Relaxed surfaces of LuRh (Pm-3m)

Miller indices refer to the conventional cell with roughly a = 3.3 Å. A slab's termination, or an adsorbate's site, needn't be the most stable one. Unless it was free, the lattice is the bulk crystal's, which may come from another functional.

A (110) slab (4 Lu and 4 Rh atoms), relaxed in RPBE:
8
Lattice="3.393 0 0 0 4.7984 0 0 0 22.4376" pbc="T T F"
Lu 0 0 7.584
Rh 1.697 2.399 7.789
Rh 1.697 0 9.96
Lu 0 2.399 10.019
Lu 0 0 12.419
Rh 1.697 2.399 12.478
Rh 1.697 0 14.649
Lu 0 2.399 14.853

A (110) slab with N added as an adsorbate (8 Lu, 1 N and 8 Rh atoms), relaxed in RPBE with the first 8 atoms held:
17
Lattice="3.393 4.7984 0 -3.393 4.7984 0 0 0 22.4376" pbc="T T F"
Lu 0 0 6.334
Lu 0 4.798 6.334
Rh -1.697 2.399 6.539
Rh 1.697 2.399 6.539
Rh -1.696 4.798 8.71
Rh 1.696 4.798 8.71
Lu 0 2.399 8.769
Lu 0 7.198 8.769
Lu 0 4.798 11.107
Lu 0 0 11.239
Rh -1.697 2.399 11.258
Rh 1.697 2.399 11.258
Rh -1.394 4.798 13.481
Rh 1.394 4.798 13.481
N 0 0 13.728
Lu 0 2.28 13.653
Lu 0 7.317 13.653

A (110) slab with O added as an adsorbate (8 Lu, 1 O and 8 Rh atoms), relaxed in RPBE with the first 8 atoms held:
17
Lattice="3.393 4.7984 0 -3.393 4.7984 0 0 0 22.4376" pbc="T T F"
Lu 0 0 6.334
Lu 0 4.798 6.334
Rh -1.697 2.399 6.539
Rh 1.697 2.399 6.539
Rh -1.697 4.798 8.71
Rh 1.697 4.798 8.71
Lu 0 2.399 8.769
Lu 0 7.198 8.769
Lu 0.007 0.026 11.174
Rh -1.697 2.421 11.181
Rh 1.697 2.407 11.208
Lu -0.007 4.824 11.174
Rh 1.697 4.781 13.298
Rh -1.697 5.011 13.372
Lu -0.053 2.466 13.726
Lu 0.053 7.264 13.726
O -1.697 3.303 14.713

A (110) slab with O added as an adsorbate (8 Lu, 1 O and 8 Rh atoms), relaxed in RPBE with the first 8 atoms held:
17
Lattice="3.393 4.7984 0 -3.393 4.7984 0 0 0 22.4376" pbc="T T F"
Lu 0 0 6.334
Lu 0 4.798 6.334
Rh -1.697 2.399 6.539
Rh 1.697 2.399 6.539
Rh -1.697 4.798 8.71
Rh 1.697 4.798 8.71
Lu 0 2.399 8.769
Lu 0 7.198 8.769
Lu 0 0 11.163
Rh -1.697 2.399 11.194
Rh 1.697 2.399 11.187
Lu 0 4.798 11.163
Rh 1.697 4.68 13.32
Rh -1.697 4.917 13.32
Lu -0.044 2.399 13.742
Lu 0.044 7.198 13.742
O -1.697 2.399 14.936
